Relaxed point defects in SmSrInS3Se (Pnma)

Each is one defect in a periodic cell, named by the atoms that it adds and removes. Nearby atoms may have rearranged, and its site needn't be the most stable one. Unless it was free, the lattice is the bulk crystal's, which may come from another functional.

S in place of one In atom (In7S25Se8Sm8Sr8, charge +2, atomic moments summing to 0.6 μB), loosely relaxed in r2SCAN+rVV10:
56
Lattice="0 8.413 -6.6759 0 8.413 6.6759 14.5842 0 0" pbc="T T T"
S 2.23 8.871 -5.056
Se 6.164 10.515 -4.995
S 6.119 6.322 -4.861
S 9.661 8.619 -4.924
Se 13.778 10.519 -4.852
S 1.395 10.513 -4.192
Sr 3.504 6.292 -3.501
Sm 7.317 8.416 -3.366
Sm 7.29 4.223 -3.346
Sr 11.085 10.518 -3.052
In 13.29 6.373 -2.734
S 4.993 8.267 -1.79
S 8.425 10.517 -1.833
S 4.994 12.765 -1.787
S 4.976 4.46 -1.739
Se 8.442 6.321 -1.724
S 12.23 4.398 -1.635
Se 1.118 6.325 -1.619
Se 1.121 14.714 -1.614
S 1.18 2.105 -1.495
S 12.268 8.257 -1.548
S 12.271 12.775 -1.546
S 1.138 10.519 -1.305
In 6.071 6.384 -0.613
In 6.071 14.649 -0.613
Sr 3.995 2.102 -0.421
Sm 14.473 4.225 -0.179
Sr 3.885 10.514 -0.215
Sm 14.535 8.398 0.077
Sm 14.537 12.642 0.08
Sr 10.718 14.708 0.25
Sr 10.718 6.326 0.252
In 8.574 2.103 0.598
In 8.52 10.516 0.596
S 13.45 6.205 1.52
S 13.448 14.833 1.52
S 2.234 3.744 1.627
S 2.302 8.575 1.599
S 2.308 12.455 1.597
S 9.571 8.592 1.739
Se 6.15 10.516 1.738
Se 13.453 10.52 1.702
S 9.57 12.442 1.737
S 9.659 4.001 1.751
S 6.118 6.296 1.815
In 1.283 10.517 2.734
Sr 3.503 6.326 3.177
Sm 7.315 4.203 3.311
Sm 7.289 8.397 3.329
Sr 11.026 10.518 3.523
In 13.294 6.244 3.942
S 8.384 10.517 4.85
S 4.976 8.159 4.935
Se 8.441 6.299 4.95
S 12.229 8.219 5.033
Sm 14.466 8.401 6.494

Se in place of one Sr atom (In8S24Se9Sm8Sr7, charge -2), loosely relaxed in r2SCAN+rVV10:
56
Lattice="0 8.413 -6.6759 0 8.413 6.6759 14.5842 0 0" pbc="T T T"
S 2.453 8.439 -5.356
S 13.326 6.405 -5.068
S 9.652 8.651 -4.957
S 6.181 6.395 -4.872
Se 13.682 10.385 -4.895
In 1.686 10.317 -3.912
Sr 3.489 6.382 -3.514
Sm 7.358 8.455 -3.345
Sm 7.299 12.654 -3.262
Sr 11.25 10.495 -3.098
In 13.293 6.254 -2.627
S 5.016 4.427 -1.768
S 5.114 8.297 -1.763
S 8.556 10.549 -1.849
Se 8.462 6.298 -1.737
S 5.094 12.782 -1.664
Se 1.124 6.136 -1.602
S 0.561 10.754 -1.568
Se 1.118 14.617 -1.553
S 1.12 2.111 -1.472
S 12.246 4.318 -1.486
S 12.343 8.207 -1.491
Se 2.766 9.744 -1.54
S 12.238 12.801 -1.498
In 6.073 6.342 -0.616
In 6.064 14.753 -0.635
Sr 3.862 2.132 -0.311
Sm 0.304 8.459 -0.056
Sm 14.571 4.141 0.145
Sr 10.725 14.75 0.195
Sr 10.783 6.353 0.266
Sm 14.553 12.675 0.294
In 8.596 2.175 0.587
In 8.481 10.569 0.59
S 13.477 6.316 1.534
S 2.407 3.964 1.608
Se 6.077 10.591 1.584
Se 6.205 2.153 1.692
S 9.555 8.638 1.723
Se 13.478 10.396 1.687
S 2.263 12.497 1.729
S 9.605 12.467 1.74
S 9.66 4.046 1.785
S 6.146 6.297 1.816
S 2.27 8.453 1.844
In 1.327 10.491 2.756
Sr 3.501 6.198 3.241
Sm 7.196 8.509 3.232
Sm 7.25 12.634 3.242
Sr 11.111 10.501 3.55
In 13.355 6.225 3.964
S 8.408 10.562 4.823
Se 8.45 6.448 4.898
S 4.994 8.264 4.897
S 12.293 8.202 5.061
Sm 0.012 8.401 6.628

Se in place of one Sr atom (In8S24Se9Sm8Sr7, charge -4), loosely relaxed in r2SCAN+rVV10:
56
Lattice="0 8.413 -6.6759 0 8.413 6.6759 14.5842 0 0" pbc="T T T"
S 2.461 8.476 -5.403
Se 13.635 10.369 -5.083
Se 6.258 10.654 -4.895
S 6.286 6.425 -4.83
S 9.657 8.667 -4.783
In 1.599 10.311 -3.893
Sr 3.489 6.246 -3.764
Sm 7.251 4.266 -3.258
Sm 7.338 8.477 -3.195
Sm 7.451 12.729 -3.157
Sr 11.403 10.518 -3.017
In 13.34 6.223 -2.687
S 4.805 4.142 -2.18
S 4.823 8.382 -2.056
S 8.683 10.527 -1.75
S 8.536 2.197 -1.725
Se 1.173 6.125 -1.688
Se 2.92 9.603 -1.695
S 0.219 10.66 -1.745
Se 1.122 14.58 -1.708
S 5.173 12.794 -1.601
S 1.176 2.143 -1.531
S 12.276 4.324 -1.519
S 12.295 8.108 -1.529
S 12.088 12.974 -1.536
Se 7.878 6.366 -1.382
In 6.148 14.775 -0.593
Sr 3.926 2.171 -0.28
In 4.952 6.192 -0.303
Sm 0.31 8.458 -0.158
Sm 0.024 4.174 0.11
Sr 10.598 6.315 0.141
Sm 14.455 12.6 0.068
Sr 10.791 14.839 0.363
In 8.644 2.201 0.717
In 8.6 10.566 0.692
S 13.386 6.327 1.443
S 2.174 12.469 1.505
S 2.376 3.967 1.629
Se 13.499 10.373 1.641
S 13.461 14.801 1.555
Se 6.219 10.557 1.655
S 2.239 8.406 1.795
S 9.737 8.638 1.796
S 9.672 12.512 1.836
S 9.82 4.036 1.871
S 6.48 6.334 2.093
In 1.372 10.499 2.683
Sr 3.723 6.225 3.159
Sm 7.36 8.496 3.337
Sr 11.175 10.533 3.561
In 13.318 6.302 3.88
S 5.071 8.293 4.969
Se 8.581 6.485 5.087
S 12.33 8.257 5.067
Sm 0.112 8.385 6.533

Se in place of one Sr atom (In8S24Se9Sm8Sr7, charge +1, atomic moments summing to 0.7 μB), loosely relaxed in r2SCAN+rVV10:
56
Lattice="0 8.413 -6.6759 0 8.413 6.6759 14.5842 0 0" pbc="T T T"
S 2.318 8.586 -5.166
S 9.557 8.59 -4.886
Se 6.135 10.525 -4.894
S 6.158 6.369 -4.767
In 1.285 10.52 -4.04
Sr 3.551 6.509 -3.463
Sm 7.27 4.239 -3.276
Sm 7.293 8.461 -3.232
Sr 11.116 10.523 -3.183
Sm 7.295 12.589 -3.229
In 13.262 6.256 -2.808
S 8.512 10.524 -1.767
S 4.936 4.476 -1.718
Se 1.094 6.282 -1.743
S 12.239 8.207 -1.67
S 12.241 12.83 -1.663
S 1.22 2.104 -1.59
S 12.256 4.372 -1.598
Se 8.369 6.327 -1.619
S 1.086 10.515 -1.627
S 4.961 12.653 -1.556
Se 8.37 14.723 -1.616
S 4.963 8.395 -1.549
In 5.973 6.379 -0.517
In 5.97 14.665 -0.52
Sr 3.897 2.107 -0.249
Sm 14.524 8.44 -0.216
Sm 14.533 12.595 -0.213
Sm 0.008 4.212 -0.05
Se 3.678 10.503 0.133
Sr 10.747 14.743 0.25
Sr 10.744 6.301 0.25
In 8.512 2.11 0.649
In 8.522 10.522 0.664
S 2.587 8.796 1.313
S 2.586 12.228 1.311
S 13.517 6.378 1.444
S 13.519 14.66 1.444
Se 13.459 2.105 1.549
S 2.319 4.042 1.508
Se 13.542 10.518 1.6
S 9.558 4.042 1.788
S 9.571 8.582 1.788
Se 6.125 10.523 1.767
S 9.57 12.463 1.786
S 6.163 6.266 1.911
In 1.307 10.518 2.679
Sr 3.554 6.12 3.211
Sm 7.271 8.397 3.403
Sr 11.089 10.522 3.539
In 13.264 6.365 3.869
Se 1.097 6.34 4.933
S 8.408 10.526 4.887
S 4.933 8.157 4.953
S 12.259 8.254 5.072
Sm 0.009 8.411 6.624

Se in place of one Sr atom (In8S24Se9Sm8Sr7, charge -1, atomic moments summing to 0.6 μB), relaxed in r2SCAN+rVV10:
56
Lattice="0 8.413 -6.6759 0 8.413 6.6759 14.5842 0 0" pbc="T T T"
S 2.277 8.612 -5.06
S 9.701 8.649 -4.952
Se 6.228 10.511 -4.945
S 6.172 6.38 -4.841
In 1.255 10.563 -3.957
Sr 3.495 6.401 -3.495
Sm 7.465 8.41 -3.39
Sm 7.284 12.62 -3.222
Sr 11.198 10.563 -3.065
In 13.216 6.322 -2.719
S 4.955 4.352 -1.763
S 8.53 10.504 -1.825
Se 1.054 6.166 -1.741
Se 8.432 6.245 -1.705
S 5.047 12.772 -1.675
S 12.192 4.378 -1.582
S 5.236 8.23 -1.628
S 12.312 12.835 -1.566
Se 1.13 14.718 -1.576
S 1.169 2.092 -1.502
S 12.338 8.269 -1.519
S 0.947 10.649 -1.539
Se 3.244 9.325 -1.137
In 6.037 14.722 -0.614
In 6.093 6.142 -0.54
Sr 3.828 2.099 -0.165
Sm 0.261 8.382 -0.072
Sm 14.54 4.188 -0.038
Sm 0.015 12.661 0.164
Sr 10.742 14.728 0.162
Sr 10.788 6.363 0.255
In 8.612 2.18 0.594
In 8.455 10.511 0.613
S 13.505 6.332 1.491
S 13.355 14.789 1.525
Se 13.44 2.102 1.607
S 2.281 4.067 1.566
Se 13.566 10.409 1.639
Se 6.064 10.538 1.623
S 2.362 8.539 1.73
S 9.575 12.452 1.709
S 2.278 12.595 1.684
S 9.623 4.074 1.787
S 9.544 8.594 1.75
S 6.129 6.265 1.871
In 1.404 10.582 2.724
Sr 3.499 6.213 3.239
Sm 7.245 12.588 3.246
Sm 7.196 8.482 3.295
Sr 11.12 10.516 3.474
In 13.36 6.315 3.928
S 8.437 10.544 4.833
Se 8.427 6.414 4.938
S 4.961 8.257 4.959
S 12.287 8.252 5.046
Sm 14.57 8.425 6.65

Se in place of one Sr atom (In8S24Se9Sm8Sr7, charge -3, atomic moments summing to 0.6 μB), loosely relaxed in r2SCAN+rVV10:
56
Lattice="0 8.413 -6.6759 0 8.413 6.6759 14.5842 0 0" pbc="T T T"
S 2.449 8.46 -5.37
S 6.208 6.41 -4.869
S 9.661 8.688 -4.934
Se 13.675 10.378 -4.912
In 1.676 10.316 -3.87
Sr 3.479 6.353 -3.589
Sm 7.365 8.487 -3.359
Sm 7.327 12.704 -3.242
Sr 11.262 10.511 -3.078
In 13.308 6.23 -2.64
S 4.961 4.34 -1.916
S 5.02 8.341 -1.877
S 8.562 10.555 -1.841
Se 8.319 6.344 -1.68
Se 1.135 6.089 -1.622
Se 2.929 9.572 -1.614
S 0.533 10.705 -1.59
S 5.109 12.784 -1.633
Se 1.089 14.601 -1.567
S 1.112 2.106 -1.474
S 12.253 4.307 -1.492
S 12.358 8.186 -1.511
S 12.167 12.859 -1.518
In 6.095 14.767 -0.635
In 5.858 6.289 -0.549
Sr 3.865 2.157 -0.296
Sm 0.343 8.436 -0.101
Sm 14.568 4.136 0.155
Sr 10.748 6.355 0.214
Sm 14.478 12.613 0.215
Sr 10.732 14.786 0.251
In 8.629 2.236 0.603
In 8.532 10.54 0.61
S 13.453 6.318 1.511
S 2.396 3.976 1.627
Se 6.126 10.577 1.578
S 13.351 14.794 1.599
Se 6.228 2.209 1.685
Se 13.462 10.338 1.659
S 2.151 12.517 1.717
S 9.653 12.464 1.742
S 9.715 4.087 1.823
S 9.616 8.612 1.758
S 2.257 8.432 1.851
S 6.189 6.336 1.956
In 1.298 10.481 2.747
Sm 7.275 12.64 3.249
Sr 3.542 6.212 3.285
Sm 7.238 8.513 3.279
Sr 11.119 10.505 3.543
In 13.329 6.261 3.945
S 8.445 10.588 4.832
S 5.006 8.292 4.943
Se 8.5 6.472 4.958
S 12.3 8.232 5.074
Sm 0.024 8.388 6.638

Se in place of one Sm atom (In8S24Se9Sm7Sr8, charge -3), loosely relaxed in r2SCAN+rVV10:
56
Lattice="0 8.413 -6.6759 0 8.413 6.6759 14.5842 0 0" pbc="T T T"
Se 13.495 10.465 -4.971
S 6.131 6.271 -4.82
S 9.581 8.506 -4.761
S 2.833 8.654 -4.797
In 1.311 10.338 -4.011
Sr 3.451 6.213 -3.456
Sm 7.368 4.22 -3.303
Sm 7.191 8.444 -3.349
Sr 11.212 10.497 -3.059
In 13.3 6.279 -2.71
S 8.42 10.526 -1.838
S 5.004 12.761 -1.783
S 5.109 4.342 -1.669
Se 8.493 6.366 -1.706
S 1.365 2.221 -1.607
Se 1.109 6.276 -1.596
S 5.033 8.157 -1.638
Se 8.394 14.7 -1.611
S 12.205 4.415 -1.525
S 12.289 8.234 -1.525
S 1.139 10.538 -1.526
S 12.344 12.733 -1.526
In 5.983 14.693 -0.589
In 6.148 6.265 -0.536
Sr 3.814 10.484 -0.291
Sr 3.823 2.051 -0.152
Sm 14.582 4 -0.055
Sm 0.055 8.42 -0.006
Sm 0.091 12.786 -0.002
Sr 10.95 14.86 0.205
Sr 10.854 6.347 0.294
In 8.822 2.038 0.619
In 8.491 10.596 0.597
S 13.562 6.234 1.432
S 2.395 8.591 1.546
S 2.457 12.451 1.48
Se 6.341 2.151 1.596
S 2.289 3.998 1.584
Se 13.569 10.548 1.627
S 13.486 14.654 1.604
S 9.516 8.644 1.655
S 9.6 12.499 1.708
S 9.702 4.033 1.793
Se 6.132 10.546 1.772
S 6.14 6.318 1.896
In 1.389 10.557 2.699
Sr 3.334 6.264 3.158
Sm 7.343 4.215 3.328
Sm 7.343 8.415 3.384
Sr 11.221 10.56 3.548
In 13.438 6.194 3.886
S 11.546 7.763 4.266
S 4.996 8.209 4.915
S 8.512 10.514 4.862
Se 1.049 6.558 5.1
Se 12.385 9.083 6.018

Se in place of one Sm atom (In8S24Se9Sm7Sr8, charge -2, atomic moments summing to 0.6 μB), loosely relaxed in r2SCAN+rVV10:
56
Lattice="0 8.413 -6.6759 0 8.413 6.6759 14.5842 0 0" pbc="T T T"
Se 13.519 10.477 -5.007
S 9.594 8.542 -4.869
S 2.774 8.609 -4.89
S 6.156 6.282 -4.835
In 1.359 10.314 -4.007
Sr 3.473 6.238 -3.482
Sm 7.236 8.43 -3.355
Sm 7.331 4.21 -3.317
Sr 11.195 10.486 -3.091
In 13.295 6.286 -2.723
S 8.454 10.513 -1.846
S 5.028 12.767 -1.754
S 5.083 4.346 -1.683
Se 8.489 6.34 -1.718
S 5.043 8.183 -1.674
Se 8.433 14.718 -1.661
S 1.208 2.113 -1.564
Se 1.117 6.303 -1.62
S 12.378 12.738 -1.574
S 12.239 4.413 -1.506
S 12.29 8.234 -1.54
S 1.138 10.534 -1.541
In 6.127 6.278 -0.56
In 6.023 14.71 -0.598
Se 12.212 0.706 -0.398
Sr 3.809 10.481 -0.271
Sr 3.772 2.046 -0.204
Sm 0.05 4.08 -0.063
Sm 0.05 8.436 -0.001
Sm 0.116 12.762 0.032
Sr 10.909 14.719 0.199
Sr 10.831 6.341 0.277
In 8.679 2.089 0.611
In 8.519 10.545 0.588
S 13.527 6.269 1.47
S 2.444 12.424 1.539
Se 6.252 2.141 1.638
S 2.288 3.994 1.607
S 2.374 8.58 1.564
Se 13.548 10.545 1.62
S 13.442 14.627 1.586
S 9.577 8.636 1.709
Se 6.15 10.529 1.732
S 9.584 12.48 1.698
S 9.674 4.028 1.775
S 6.147 6.313 1.873
In 1.356 10.533 2.736
Sr 3.371 6.266 3.167
Sm 7.334 4.212 3.331
Sm 7.328 8.418 3.36
Sr 11.194 10.649 3.516
In 13.568 6.15 3.905
S 11.817 7.943 4.365
S 8.506 10.522 4.846
S 5.016 8.219 4.913
Se 1.127 6.541 5.169

Se in place of one In atom (In7S24Se9Sm8Sr8, charge +3), loosely relaxed in r2SCAN+rVV10:
56
Lattice="0 8.413 -6.6759 0 8.413 6.6759 14.5842 0 0" pbc="T T T"
Se 6.181 10.515 -4.993
S 6.14 6.284 -4.856
S 9.658 8.618 -4.908
Se 13.479 10.521 -4.922
S 2.121 8.79 -4.84
Se 1.134 10.512 -3.943
Sr 3.544 6.172 -3.502
Sm 7.294 8.398 -3.37
Sm 7.33 4.211 -3.317
Sr 10.978 10.516 -2.978
In 13.312 6.328 -2.753
S 4.956 8.206 -1.817
S 8.318 10.517 -1.806
S 4.955 12.827 -1.817
S 5.008 4.388 -1.691
Se 8.44 6.335 -1.713
S 12.244 4.383 -1.624
Se 1.144 6.292 -1.635
S 12.319 8.248 -1.596
S 1.216 10.515 -1.624
S 12.318 12.782 -1.59
Se 1.145 14.746 -1.633
S 1.199 2.105 -1.51
In 6.064 6.358 -0.606
In 6.063 14.673 -0.607
Sr 3.94 2.101 -0.288
Sr 4.003 10.514 -0.272
Sm 14.489 4.219 -0.174
Sm 14.55 8.345 0.044
Sm 14.552 12.695 0.047
Sr 10.715 6.323 0.248
Sr 10.714 14.715 0.247
In 8.591 2.102 0.597
In 8.514 10.517 0.614
S 13.47 6.241 1.498
S 2.338 8.616 1.483
S 2.342 12.418 1.482
S 13.466 14.799 1.496
Se 13.512 10.52 1.609
S 9.593 8.596 1.734
S 9.587 12.443 1.732
S 2.129 3.821 1.843
S 9.659 4.002 1.765
S 6.14 6.334 1.82
Se 6.156 10.514 1.776
In 1.329 10.519 2.697
Sr 3.544 6.45 3.173
Sm 7.293 4.22 3.306
Sm 7.335 8.408 3.358
Sr 11.079 10.521 3.477
In 13.309 6.287 3.924
S 8.469 10.517 4.85
Se 8.44 6.283 4.963
S 5.011 8.231 4.982
S 12.24 8.235 5.042
Sm 14.481 8.408 6.495

Se in place of one In atom (In7S24Se9Sm8Sr8, charge +1), relaxed in r2SCAN+rVV10:
56
Lattice="0 8.413 -6.6759 0 8.413 6.6759 14.5842 0 0" pbc="T T T"
S 2.23 8.739 -5.066
Se 6.172 10.519 -4.986
S 9.642 8.605 -4.917
S 6.131 6.313 -4.847
Se 1.246 10.511 -4.048
Sr 3.492 6.288 -3.513
Sm 7.308 8.415 -3.352
Sm 7.294 4.213 -3.329
Sr 11.094 10.518 -3.055
In 13.299 6.354 -2.745
S 4.989 8.256 -1.771
S 8.42 10.519 -1.823
S 4.996 12.779 -1.766
S 4.98 4.424 -1.726
Se 8.43 6.32 -1.706
S 12.248 4.397 -1.627
Se 1.125 6.312 -1.641
S 12.281 8.25 -1.566
S 12.278 12.781 -1.56
Se 1.126 14.717 -1.638
S 1.177 2.101 -1.505
S 1.144 10.516 -1.418
In 6.048 6.359 -0.602
In 6.053 14.681 -0.602
Sr 3.913 2.101 -0.318
Sr 3.833 10.517 -0.211
Sm 14.517 4.224 -0.127
Sm 0.015 8.429 0.023
Sm 0.014 12.602 0.026
Sr 10.753 6.328 0.235
Sr 10.753 14.71 0.236
In 8.584 2.106 0.61
In 8.526 10.52 0.607
S 13.465 6.268 1.505
S 13.465 14.765 1.505
Se 13.501 2.103 1.624
S 2.234 3.873 1.617
S 2.328 8.565 1.61
S 2.33 12.462 1.612
S 9.581 8.593 1.741
Se 6.149 10.518 1.734
Se 13.474 10.513 1.675
S 9.577 12.447 1.743
S 9.642 4.019 1.757
S 6.131 6.309 1.829
In 1.303 10.513 2.724
Sr 3.496 6.33 3.169
Sm 7.309 4.209 3.325
Sm 7.299 8.411 3.343
Sr 11.081 10.521 3.522
In 13.301 6.259 3.931
S 4.984 8.2 4.946
S 8.43 10.519 4.857
Se 8.434 6.306 4.969
S 12.248 8.221 5.04
Sm 14.509 8.396 6.543

Se in place of one In atom (In7S24Se9Sm8Sr8, charge +2, atomic moments summing to 0.7 μB), relaxed in r2SCAN+rVV10:
56
Lattice="0 8.413 -6.6759 0 8.413 6.6759 14.5842 0 0" pbc="T T T"
S 2.189 8.775 -4.985
Se 6.173 10.517 -4.988
Se 13.53 10.518 -4.979
S 6.138 6.304 -4.851
S 9.65 8.61 -4.917
Se 1.209 10.51 -4.022
Sr 3.524 6.244 -3.505
Sm 7.307 8.411 -3.362
Sm 7.31 4.212 -3.328
Sr 11.034 10.517 -3.028
In 13.296 6.349 -2.749
S 4.98 8.24 -1.794
S 8.379 10.518 -1.814
S 4.984 12.794 -1.789
S 4.992 4.417 -1.715
Se 8.433 6.326 -1.713
S 12.24 4.392 -1.629
Se 1.13 6.319 -1.641
S 12.296 8.255 -1.575
S 12.294 12.776 -1.571
Se 1.13 14.714 -1.638
S 1.195 2.104 -1.505
S 1.186 10.517 -1.447
In 6.058 6.365 -0.604
In 6.062 14.671 -0.603
Sr 3.95 2.102 -0.325
Sm 14.5 4.227 -0.171
Sr 3.928 10.516 -0.231
Sm 14.563 8.387 0.052
Sm 14.561 12.649 0.055
Sr 10.724 6.326 0.243
Sr 10.723 14.711 0.242
In 8.582 2.104 0.605
In 8.524 10.519 0.611
S 13.461 6.238 1.5
S 13.458 14.799 1.501
S 2.329 8.588 1.559
S 2.331 12.443 1.557
S 2.192 3.835 1.701
S 9.586 8.592 1.739
Se 13.483 10.517 1.661
S 9.583 12.446 1.74
S 9.651 4.011 1.757
S 6.136 6.316 1.825
Se 6.157 10.518 1.753
In 1.311 10.517 2.716
Sr 3.524 6.375 3.175
Sm 7.307 4.21 3.313
Sm 7.312 8.41 3.345
Sr 11.061 10.519 3.505
In 13.296 6.265 3.927
S 8.433 10.518 4.856
Se 8.435 6.297 4.96
S 4.995 8.203 4.959
S 12.238 8.225 5.038
Sm 14.494 8.396 6.499

Sr in place of one S atom (In8S23Se8Sm8Sr9, charge +2), relaxed in r2SCAN+rVV10:
56
Lattice="0 8.413 -6.6759 0 8.413 6.6759 14.5842 0 0" pbc="T T T"
S 9.479 8.589 -4.974
Se 13.514 10.516 -4.97
Se 6.097 10.563 -4.933
S 5.918 6.342 -4.826
In 1.576 9.922 -4.125
Sm 7.368 4.251 -3.354
Sm 7.231 8.473 -3.33
Sr 11.078 10.499 -3.176
Sr 3.535 6.043 -2.962
In 13.246 6.322 -2.748
Se 8.536 6.406 -1.791
S 8.377 10.55 -1.836
S 12.295 4.381 -1.576
Se 1.023 6.358 -1.585
S 5.018 8.197 -1.638
S 12.225 8.264 -1.608
S 1.139 10.579 -1.605
S 12.203 12.808 -1.594
S 4.975 12.999 -1.588
S 1.159 2.124 -1.474
S 5.276 4.356 -1.524
In 6.471 14.774 -0.557
In 6.286 6.393 -0.499
Sr 3.79 10.51 -0.259
Sr 3.849 2.257 -0.243
Sm 14.557 8.549 -0.086
Sm 14.525 12.613 -0.134
Sm 0.005 4.228 0.145
Sr 3.339 14.803 0.116
Sr 10.788 6.324 0.222
Sr 10.785 14.727 0.314
In 8.498 2.158 0.604
In 8.496 10.489 0.589
S 13.457 6.415 1.509
S 13.53 14.791 1.48
S 2.307 3.898 1.61
S 2.287 8.694 1.582
Se 13.458 10.63 1.629
S 2.293 12.577 1.627
Se 6.112 10.596 1.731
S 9.561 12.453 1.674
S 9.523 4.08 1.758
S 9.529 8.593 1.76
S 6.127 6.376 1.913
In 1.221 10.56 2.759
Sr 3.359 6.276 2.886
Sm 7.26 4.23 3.342
Sm 7.257 8.511 3.348
Sr 11.085 10.605 3.511
In 13.148 6.298 3.882
Se 8.631 6.363 4.839
S 8.433 10.572 4.846
Se 1.03 6.476 4.966
S 12.077 8.23 4.999
S 5.003 8.181 5.121
Sm 14.216 8.563 6.541

Sr in place of one S atom (In8S23Se8Sm8Sr9, charge +4), relaxed in r2SCAN+rVV10:
56
Lattice="0 8.413 -6.6759 0 8.413 6.6759 14.5842 0 0" pbc="T T T"
S 9.503 8.567 -4.984
S 5.914 6.294 -4.855
Se 6.108 10.542 -4.947
In 0.799 11.203 -3.645
Sm 7.413 4.244 -3.354
Sm 7.226 8.44 -3.37
Sr 10.976 10.47 -3.125
Sr 3.604 5.898 -2.92
In 13.207 6.417 -2.745
Se 8.585 6.419 -1.833
S 8.307 10.52 -1.84
S 12.278 4.408 -1.663
Se 1.033 6.465 -1.659
S 5.011 8.131 -1.691
S 12.306 12.714 -1.588
S 5.026 12.926 -1.644
S 1.246 2.068 -1.456
S 5.367 4.318 -1.465
S 12.229 8.313 -1.547
S 1.175 10.641 -1.385
In 6.53 14.704 -0.574
In 6.357 6.405 -0.517
Sr 3.979 2.187 -0.311
Sr 3.943 10.441 -0.276
Sm 14.565 4.262 -0.151
Sm 14.483 8.488 0.048
Sr 3.419 14.59 0.047
Sm 14.462 12.684 0.127
Sr 10.752 6.306 0.24
Sr 10.75 14.704 0.304
In 8.515 2.125 0.588
In 8.479 10.463 0.577
S 13.483 6.28 1.487
S 2.314 8.661 1.522
S 13.516 14.943 1.493
Se 13.395 2.153 1.602
S 2.306 3.946 1.573
S 9.571 12.424 1.637
S 9.573 4.031 1.738
S 9.535 8.576 1.743
S 2.303 12.54 1.69
Se 6.119 10.587 1.775
Se 13.484 10.585 1.757
S 6.17 6.372 1.886
In 1.301 10.493 2.765
Sr 3.458 6.36 2.913
Sm 7.301 4.213 3.288
Sm 7.287 8.488 3.346
Sr 11.023 10.584 3.477
In 13.132 6.227 3.862
Se 8.67 6.332 4.804
S 8.435 10.55 4.841
S 12.036 8.174 4.92
Se 1.017 6.411 4.982
S 5.003 8.097 5.117
Sm 14.166 8.54 6.374

Sr in place of one S atom (In8S23Se8Sm8Sr9, charge +3, atomic moments summing to 0.5 μB), relaxed in r2SCAN+rVV10:
56
Lattice="0 8.413 -6.6759 0 8.413 6.6759 14.5842 0 0" pbc="T T T"
S 9.485 8.589 -4.97
Se 6.1 10.568 -4.943
S 5.916 6.326 -4.842
In 1.288 10.381 -3.964
Sm 7.397 4.257 -3.352
Sm 7.221 8.471 -3.349
Sr 11.031 10.487 -3.135
Sr 3.569 5.965 -2.946
In 13.236 6.36 -2.743
Se 8.551 6.43 -1.809
S 8.344 10.544 -1.836
S 5.002 8.174 -1.669
S 12.289 4.389 -1.61
Se 1.036 6.414 -1.615
S 12.235 8.283 -1.58
S 12.212 12.776 -1.561
S 5.012 12.948 -1.612
S 1.196 2.101 -1.464
S 5.326 4.346 -1.497
S 1.146 10.619 -1.504
In 6.503 14.738 -0.567
In 6.31 6.414 -0.508
Sr 3.918 2.222 -0.295
Sr 3.847 10.471 -0.242
Sm 14.572 4.257 0.009
Sm 14.526 8.527 -0.014
Sm 14.48 12.657 -0.019
Sr 3.384 14.672 0.069
Sr 10.765 6.325 0.23
Sr 10.763 14.731 0.32
In 8.506 2.149 0.599
In 8.49 10.489 0.585
S 13.459 6.359 1.5
S 13.528 14.866 1.491
S 2.328 3.924 1.562
S 2.294 8.669 1.579
Se 13.449 2.135 1.65
Se 13.46 10.615 1.685
S 9.571 12.446 1.662
S 2.292 12.552 1.657
S 9.558 4.057 1.75
S 9.528 8.593 1.751
Se 6.117 10.603 1.755
S 6.149 6.379 1.901
In 1.242 10.528 2.766
Sr 3.412 6.307 2.913
Sm 7.29 4.229 3.313
Sm 7.269 8.506 3.345
Sr 11.051 10.593 3.501
In 13.143 6.237 3.874
Se 8.652 6.356 4.822
S 8.429 10.566 4.846
Se 1.024 6.447 4.977
S 12.059 8.195 4.952
S 4.997 8.13 5.112
Sm 14.185 8.554 6.452

Sr in place of one Se atom (In8S24Se7Sm8Sr9, charge +2), relaxed in r2SCAN+rVV10:
56
Lattice="0 8.413 -6.6759 0 8.413 6.6759 14.5842 0 0" pbc="T T T"
S 2.442 8.73 -5.093
S 9.561 8.655 -5.084
S 6.181 6.314 -4.857
In 0.987 10.519 -4.012
Sr 3.491 6.283 -3.617
Sr 4.243 10.516 -3.532
Sm 7.599 8.272 -3.358
Sr 11.1 10.517 -3.249
In 13.366 6.325 -2.772
S 8.461 10.515 -1.878
S 5.02 4.496 -1.754
S 5.1 8.357 -1.831
S 5.101 12.675 -1.828
Se 8.502 6.269 -1.655
Se 1.195 6.359 -1.677
S 12.315 8.26 -1.662
S 12.316 12.773 -1.661
Se 1.195 14.673 -1.676
S 1.153 2.102 -1.561
S 12.366 4.399 -1.61
S 1.38 10.515 -1.605
Sr 3.859 2.103 -0.605
In 6.103 6.383 -0.607
In 6.105 14.65 -0.608
Sm 0.078 4.257 -0.093
Sm 0.011 8.434 -0.065
Sm 0.013 12.597 -0.065
Sr 3.852 10.515 0.093
Sr 10.857 6.293 0.259
Sr 10.856 14.741 0.258
In 8.707 10.516 0.568
In 7.891 2.102 0.789
Se 13.373 2.104 1.429
S 13.564 6.309 1.475
Se 13.372 10.516 1.543
S 13.564 14.724 1.475
S 2.442 3.893 1.581
S 9.56 3.963 1.591
S 2.255 8.59 1.617
S 2.258 12.442 1.616
Se 6.297 10.514 1.681
S 6.184 6.305 1.819
S 9.663 8.586 1.768
S 9.66 12.449 1.766
In 1.125 10.517 2.688
Sr 3.493 6.335 3.061
Sm 7.598 4.346 3.317
Sm 7.367 8.461 3.359
Sm 7.364 12.57 3.356
Sr 11.092 10.518 3.664
In 13.366 6.294 3.904
S 5.022 8.125 4.922
Se 8.504 6.348 5.019
S 8.338 10.517 4.953
S 12.367 8.222 5.064
Sm 0.076 8.363 6.584
